Relaxed surfaces of FeB (Pnma)

Miller indices refer to the conventional cell with roughly a = 10.9 Å, b = 2.9 Å, c = 4.1 Å. A slab's termination, or an adsorbate's site, needn't be the most stable one. Unless it was free, the lattice is the bulk crystal's, which may come from another functional.

A (410) slab (48 B and 48 Fe atoms, net moment 97.5 μB), relaxed in r2SCAN:
96
Lattice="4.0637 0 0 0 15.9791 0 0 0 24.8307" pbc="T T F"
B 1.011 2.398 7.094
B 2.006 6.381 7.106
B 1.021 10.388 7.094
B 0.025 14.371 7.106
Fe 4.019 0.476 7.356
Fe 0.978 4.482 7.355
Fe 2.076 8.466 7.356
Fe 1.053 12.471 7.355
B 3.006 5.035 7.532
B 3.09 13.024 7.532
B 1.974 1.05 7.554
Fe 3.085 2.868 7.65
B 0.058 9.04 7.554
Fe 3.011 10.858 7.65
Fe 4.057 6.868 7.656
Fe 2.039 14.858 7.656
B 1.102 0.248 9.016
B 2.132 4.236 9.022
B 0.93 8.238 9.016
B 3.964 12.225 9.022
Fe 1.002 2.379 9.241
Fe 1.03 10.369 9.241
Fe 2.062 6.369 9.253
Fe 4.034 14.359 9.253
Fe 3.083 0.783 9.623
Fe 0.027 4.777 9.61
Fe 3.012 8.773 9.623
Fe 2.005 12.767 9.61
B 3.032 2.917 9.79
B 0.04 6.922 9.797
B 3.064 10.907 9.79
B 1.992 14.912 9.797
B 2.088 2.109 11.054
B 0.984 6.101 11.06
B 4.008 10.099 11.054
B 1.048 14.091 11.06
Fe 1.001 0.256 11.191
Fe 2.049 4.246 11.194
Fe 1.031 8.246 11.191
Fe 4.047 12.236 11.194
Fe 0.035 2.636 11.633
Fe 3.021 6.639 11.634
Fe 1.997 10.626 11.633
Fe 3.075 14.629 11.634
B 3.026 0.782 11.78
B 0.039 4.782 11.786
B 3.069 8.772 11.78
B 1.993 12.772 11.786
B 4.025 7.962 13.045
B 2.07 15.952 13.045
B 0.995 3.972 13.051
B 1.037 11.962 13.051
Fe 2.067 2.118 13.198
Fe 1.043 6.105 13.197
Fe 4.029 10.108 13.198
Fe 0.989 14.095 13.197
Fe 0.017 0.508 13.637
Fe 3.033 4.498 13.64
Fe 2.015 8.498 13.637
Fe 3.063 12.488 13.64
B 0.056 2.645 13.777
B 3.08 6.643 13.771
B 1.976 10.635 13.777
B 3.016 14.632 13.771
B 1 1.837 15.041
B 4.024 5.822 15.033
B 1.032 9.827 15.041
B 2.072 13.812 15.033
Fe 1.051 3.971 15.208
Fe 4.037 7.967 15.221
Fe 0.981 11.961 15.208
Fe 2.058 15.956 15.221
Fe 3.034 2.375 15.59
Fe 2.002 6.375 15.578
Fe 3.062 10.365 15.59
Fe 0.03 14.365 15.578
B 0.1 0.519 15.809
B 3.134 4.506 15.815
B 1.932 8.508 15.809
B 2.962 12.496 15.815
Fe 1.053 1.886 17.181
Fe 0.007 5.876 17.175
Fe 0.979 9.876 17.181
Fe 2.025 13.866 17.175
B 4.006 3.704 17.277
B 1.058 7.71 17.299
B 2.09 11.694 17.277
B 0.974 15.699 17.299
Fe 3.01 0.273 17.475
Fe 1.987 4.278 17.475
Fe 3.085 8.262 17.475
Fe 0.045 12.268 17.475
B 3.043 2.356 17.737
B 2.057 6.363 17.725
B 3.053 10.346 17.737
B 4.038 14.352 17.725

A (310) slab (40 B and 40 Fe atoms, net moment 80.6 μB), relaxed in r2SCAN:
80
Lattice="4.0637 0 0 0 13.9869 0 0 0 25.8582" pbc="T T F"
B 0.906 2.713 7.17
Fe 3.027 3.301 7.635
Fe 4.005 0.974 7.665
B 1.979 1.519 7.721
B 0.019 12.877 7.679
B 1.028 8.979 8.231
Fe 1.052 11.062 8.203
Fe 2.027 13.429 8.164
B 3.085 11.615 8.292
B 2.083 5.039 8.738
Fe 2.099 7.133 8.741
Fe 3.017 9.513 8.722
B 0.072 7.71 8.874
Fe 0.988 3.192 9.172
B 1.081 1.005 9.325
Fe 0.03 5.597 9.259
B 3.019 3.818 9.645
Fe 3.06 1.645 9.846
Fe 4.032 13.191 9.81
B 3.965 11.054 9.886
B 1.996 13.818 10.27
B 0.946 7.128 10.437
Fe 1.035 9.258 10.367
Fe 2.005 11.673 10.394
B 3.069 9.864 10.838
Fe 2.061 5.315 10.89
B 2.087 3.184 11.039
Fe 3.02 7.736 10.962
Fe 0.991 1.357 11.45
B 0.044 5.927 11.385
Fe 0.032 3.784 11.529
B 1.044 13.196 11.634
B 3.018 1.97 11.954
Fe 4.047 11.38 12.034
Fe 3.073 13.818 12.119
B 4.011 9.246 12.207
B 1.993 11.994 12.54
Fe 1.037 7.435 12.592
Fe 2.001 9.85 12.698
B 0.993 5.306 12.755
B 3.071 8.034 13.103
Fe 2.062 3.49 13.161
B 2.071 1.346 13.318
Fe 3.027 5.905 13.266
B 0.052 4.094 13.651
Fe 0.991 13.509 13.739
Fe 0.017 1.96 13.824
B 1.046 11.369 13.905
B 3.02 0.144 14.224
Fe 4.032 9.556 14.329
Fe 3.073 11.983 14.408
B 4.02 7.413 14.473
B 1.976 10.156 14.82
Fe 1.044 5.604 14.896
B 0.995 3.476 15.02
Fe 2.002 8.025 14.968
B 3.118 6.212 15.421
Fe 2.059 1.667 15.465
Fe 3.029 4.082 15.491
B 2.067 13.509 15.588
Fe 0.032 0.149 16.049
B 0.098 2.286 15.973
Fe 1.004 11.695 16.012
B 1.045 9.522 16.213
B 2.983 12.335 16.533
Fe 4.034 7.743 16.6
Fe 3.075 10.147 16.686
B 3.991 5.63 16.985
Fe 1.047 3.827 17.136
Fe 1.965 6.207 17.117
B 1.981 8.301 17.12
B 0.979 1.725 17.566
B 3.036 4.36 17.627
Fe 3.012 2.277 17.655
Fe 2.037 13.897 17.694
B 2.085 11.821 18.137
B 4.044 0.463 18.18
Fe 1.037 10.039 18.223
Fe 0.059 12.366 18.193
B 3.157 10.627 18.689

A (410) slab (32 B and 32 Fe atoms, net moment 48.5 μB), relaxed in RPBE:
64
Lattice="4.0509 0 0 0 16.0914 0 0 0 20.8933" pbc="T T F"
B 0.968 2.346 7.134
B 2.006 6.371 7.121
B 1.057 10.391 7.134
B 0.02 14.417 7.121
Fe 4.041 0.424 7.354
Fe 1.008 4.441 7.364
Fe 2.036 8.47 7.354
Fe 1.017 12.487 7.364
B 1.993 0.972 7.565
B 3.008 5 7.56
B 0.033 9.017 7.565
B 3.068 13.045 7.56
Fe 3.015 2.806 7.705
Fe 0.006 6.841 7.682
Fe 3.061 10.852 7.705
Fe 2.02 14.887 7.682
B 1.062 0.167 9.048
B 0.964 8.212 9.048
B 2.092 4.198 9.064
B 3.985 12.244 9.064
Fe 1.019 2.298 9.273
Fe 2.034 6.328 9.265
Fe 1.007 10.344 9.273
Fe 4.042 14.373 9.265
Fe 3.038 0.705 9.668
Fe 0.01 4.722 9.658
Fe 3.038 8.75 9.668
Fe 2.015 12.768 9.658
B 3.028 2.85 9.805
B 0.021 6.856 9.777
B 3.048 10.895 9.805
B 2.005 14.902 9.777
B 2.046 2.034 11.117
B 1.003 6.04 11.088
B 4.03 10.079 11.117
B 1.023 14.086 11.088
Fe 1.013 0.14 11.226
Fe 2.036 4.168 11.236
Fe 1.013 8.185 11.226
Fe 4.041 12.214 11.236
Fe 0.009 2.562 11.628
Fe 3.044 6.592 11.62
Fe 2.017 10.608 11.628
Fe 3.032 14.637 11.62
B 2.989 0.678 11.845
B 0.066 4.692 11.829
B 3.087 8.723 11.845
B 1.959 12.737 11.829
Fe 2.031 2.049 13.212
Fe 0.99 6.083 13.189
Fe 4.045 10.094 13.212
Fe 1.036 14.129 13.189
B 0.983 3.89 13.333
B 4.018 7.918 13.328
B 1.043 11.936 13.333
B 2.058 15.964 13.328
Fe 0.01 0.42 13.539
Fe 3.034 4.449 13.529
Fe 2.015 8.465 13.539
Fe 3.043 12.495 13.529
B 4.031 2.519 13.772
B 2.994 6.544 13.759
B 2.045 10.564 13.772
B 3.083 14.59 13.759

A (410) slab with O added as an adsorbate (64 B, 64 Fe and 1 O atoms, net moment 97.3 μB), relaxed in RPBE with the first 64 atoms held:
129
Lattice="8.1018 0 0 0 16.0914 0 0 0 20.8933" pbc="T T F"
B 0.968 2.346 5.884
B 5.019 2.346 5.884
B 2.006 6.371 5.871
B 6.057 6.371 5.871
B 1.057 10.391 5.884
B 5.108 10.391 5.884
B 0.02 14.417 5.871
B 4.071 14.417 5.871
Fe 4.041 0.424 6.104
Fe 8.092 0.424 6.104
Fe 1.008 4.441 6.114
Fe 5.059 4.441 6.114
Fe 2.036 8.47 6.104
Fe 6.087 8.47 6.104
Fe 1.017 12.487 6.114
Fe 5.068 12.487 6.114
B 1.993 0.972 6.315
B 6.044 0.972 6.315
B 3.008 5 6.31
B 7.059 5 6.31
B 0.033 9.017 6.315
B 4.084 9.017 6.315
B 3.068 13.045 6.31
B 7.119 13.045 6.31
Fe 0.006 6.841 6.432
Fe 4.057 6.841 6.432
Fe 2.02 14.887 6.432
Fe 6.071 14.887 6.432
Fe 3.015 2.806 6.455
Fe 7.066 2.806 6.455
Fe 3.061 10.852 6.455
Fe 7.112 10.852 6.455
B 1.062 0.167 7.798
B 5.112 0.167 7.798
B 2.092 4.198 7.814
B 6.143 4.198 7.814
B 0.964 8.212 7.798
B 5.015 8.212 7.798
B 3.985 12.244 7.814
B 8.036 12.244 7.814
Fe 1.019 2.298 8.023
Fe 5.07 2.298 8.023
Fe 2.034 6.328 8.015
Fe 6.085 6.328 8.015
Fe 1.007 10.344 8.023
Fe 5.058 10.344 8.023
Fe 4.042 14.373 8.015
Fe 8.093 14.373 8.015
Fe 3.038 0.705 8.418
Fe 7.089 0.705 8.418
Fe 0.01 4.722 8.408
Fe 4.061 4.722 8.408
Fe 3.038 8.75 8.418
Fe 7.089 8.75 8.418
Fe 2.015 12.768 8.408
Fe 6.066 12.768 8.408
B 0.021 6.856 8.527
B 4.071 6.856 8.527
B 2.005 14.902 8.527
B 6.056 14.902 8.527
B 3.028 2.85 8.555
B 7.079 2.85 8.555
B 3.048 10.895 8.555
B 7.099 10.895 8.555
B 1.003 6.049 9.832
B 5.055 6.038 9.836
B 1.024 14.08 9.833
B 5.074 14.082 9.838
B 2.041 2.03 9.868
B 6.105 2.031 9.868
B 4.031 10.077 9.865
B 8.083 10.078 9.866
Fe 1.01 0.138 9.988
Fe 5.072 0.139 9.977
Fe 2.031 4.168 9.975
Fe 6.088 4.165 9.984
Fe 1.012 8.185 9.977
Fe 5.063 8.185 9.973
Fe 4.042 12.21 9.985
Fe 8.094 12.209 9.983
Fe 0.011 2.559 10.432
Fe 4.044 2.558 10.384
Fe 3.05 6.592 10.368
Fe 7.091 6.595 10.366
Fe 2.019 10.605 10.377
Fe 6.068 10.604 10.375
Fe 3.035 14.629 10.366
Fe 7.082 14.624 10.366
B 2.989 0.68 10.598
B 7.058 0.676 10.612
B 0.048 4.702 10.556
B 4.117 4.69 10.577
B 3.087 8.721 10.593
B 7.136 8.724 10.592
B 1.962 12.73 10.574
B 6.013 12.73 10.576
Fe 0.99 6.107 11.919
Fe 5.047 6.089 11.936
Fe 1.032 14.106 11.929
Fe 5.087 14.115 11.936
Fe 2.053 2.041 12.005
Fe 6.058 2.052 11.955
B 0.988 3.956 11.951
Fe 4.047 10.09 11.961
Fe 8.096 10.091 11.96
B 2.091 15.912 11.992
B 6.108 15.947 12.047
B 5.042 3.902 12.094
B 4.02 7.919 12.078
B 8.071 7.928 12.081
B 1.042 11.929 12.084
B 5.094 11.93 12.083
Fe 4.076 0.411 12.283
Fe 3.038 4.467 12.263
Fe 7.091 4.465 12.287
Fe 2.018 8.473 12.29
Fe 6.069 8.465 12.288
Fe 3.045 12.482 12.278
Fe 7.095 12.481 12.277
Fe 0.01 0.374 12.353
B 4.033 2.528 12.526
B 2.993 6.547 12.505
B 7.051 6.551 12.508
B 2.047 10.563 12.523
B 6.096 10.56 12.521
B 3.092 14.57 12.508
B 7.132 14.569 12.505
B 8.053 2.653 12.769
O 0.682 1.837 13.586

A (410) slab (64 B and 64 Fe atoms, net moment 96.9 μB), relaxed in RPBE with the first 64 atoms held:
128
Lattice="8.1018 0 0 0 16.0914 0 0 0 20.8933" pbc="T T F"
B 0.968 2.346 5.884
B 5.019 2.346 5.884
B 2.006 6.371 5.871
B 6.057 6.371 5.871
B 1.057 10.391 5.884
B 5.108 10.391 5.884
B 0.02 14.417 5.871
B 4.071 14.417 5.871
Fe 4.041 0.424 6.104
Fe 8.092 0.424 6.104
Fe 1.008 4.441 6.114
Fe 5.059 4.441 6.114
Fe 2.036 8.47 6.104
Fe 6.087 8.47 6.104
Fe 1.017 12.487 6.114
Fe 5.068 12.487 6.114
B 1.993 0.972 6.315
B 6.044 0.972 6.315
B 3.008 5 6.31
B 7.059 5 6.31
B 0.033 9.017 6.315
B 4.084 9.017 6.315
B 3.068 13.045 6.31
B 7.119 13.045 6.31
Fe 0.006 6.841 6.432
Fe 4.057 6.841 6.432
Fe 2.02 14.887 6.432
Fe 6.071 14.887 6.432
Fe 3.015 2.806 6.455
Fe 7.066 2.806 6.455
Fe 3.061 10.852 6.455
Fe 7.112 10.852 6.455
B 1.062 0.167 7.798
B 5.112 0.167 7.798
B 2.092 4.198 7.814
B 6.143 4.198 7.814
B 0.964 8.212 7.798
B 5.015 8.212 7.798
B 3.985 12.244 7.814
B 8.036 12.244 7.814
Fe 1.019 2.298 8.023
Fe 5.07 2.298 8.023
Fe 2.034 6.328 8.015
Fe 6.085 6.328 8.015
Fe 1.007 10.344 8.023
Fe 5.058 10.344 8.023
Fe 4.042 14.373 8.015
Fe 8.093 14.373 8.015
Fe 3.038 0.705 8.418
Fe 7.089 0.705 8.418
Fe 0.01 4.722 8.408
Fe 4.061 4.722 8.408
Fe 3.038 8.75 8.418
Fe 7.089 8.75 8.418
Fe 2.015 12.768 8.408
Fe 6.066 12.768 8.408
B 0.021 6.856 8.527
B 4.071 6.856 8.527
B 2.005 14.902 8.527
B 6.056 14.902 8.527
B 3.028 2.85 8.555
B 7.079 2.85 8.555
B 3.048 10.895 8.555
B 7.099 10.895 8.555
B 1.002 6.04 9.839
B 5.054 6.041 9.839
B 1.022 14.087 9.839
B 5.073 14.086 9.839
B 2.046 2.033 9.867
B 6.097 2.033 9.867
B 4.03 10.079 9.867
B 8.081 10.079 9.867
Fe 1.013 0.139 9.975
Fe 5.064 0.139 9.976
Fe 2.035 4.168 9.984
Fe 6.086 4.168 9.987
Fe 1.012 8.185 9.976
Fe 5.063 8.185 9.976
Fe 4.041 12.214 9.986
Fe 8.092 12.214 9.986
Fe 0.009 2.56 10.377
Fe 4.059 2.562 10.378
Fe 3.044 6.591 10.37
Fe 7.095 6.592 10.37
Fe 2.016 10.608 10.377
Fe 6.067 10.608 10.377
Fe 3.032 14.637 10.37
Fe 7.083 14.637 10.37
B 2.989 0.677 10.596
B 7.041 0.677 10.595
B 0.065 4.691 10.581
B 4.117 4.692 10.578
B 3.086 8.723 10.595
B 7.137 8.723 10.595
B 1.959 12.738 10.579
B 6.01 12.738 10.579
Fe 0.99 6.085 11.939
Fe 5.041 6.085 11.939
Fe 1.035 14.131 11.939
Fe 5.086 14.13 11.938
Fe 2.031 2.051 11.963
Fe 6.084 2.05 11.962
Fe 4.044 10.096 11.961
Fe 8.095 10.096 11.962
B 0.983 3.894 12.084
B 5.035 3.892 12.082
B 4.018 7.919 12.078
B 8.069 7.919 12.078
B 1.041 11.938 12.083
B 5.092 11.938 12.082
B 2.058 15.965 12.079
B 6.109 15.965 12.077
Fe 0.01 0.424 12.289
Fe 4.06 0.424 12.29
Fe 3.035 4.45 12.276
Fe 7.086 4.449 12.28
Fe 2.015 8.468 12.289
Fe 6.066 8.467 12.29
Fe 3.041 12.494 12.278
Fe 7.092 12.495 12.278
B 4.033 2.521 12.522
B 8.081 2.522 12.522
B 2.993 6.545 12.509
B 7.045 6.545 12.509
B 2.044 10.566 12.521
B 6.095 10.566 12.521
B 3.083 14.59 12.509
B 7.133 14.59 12.508
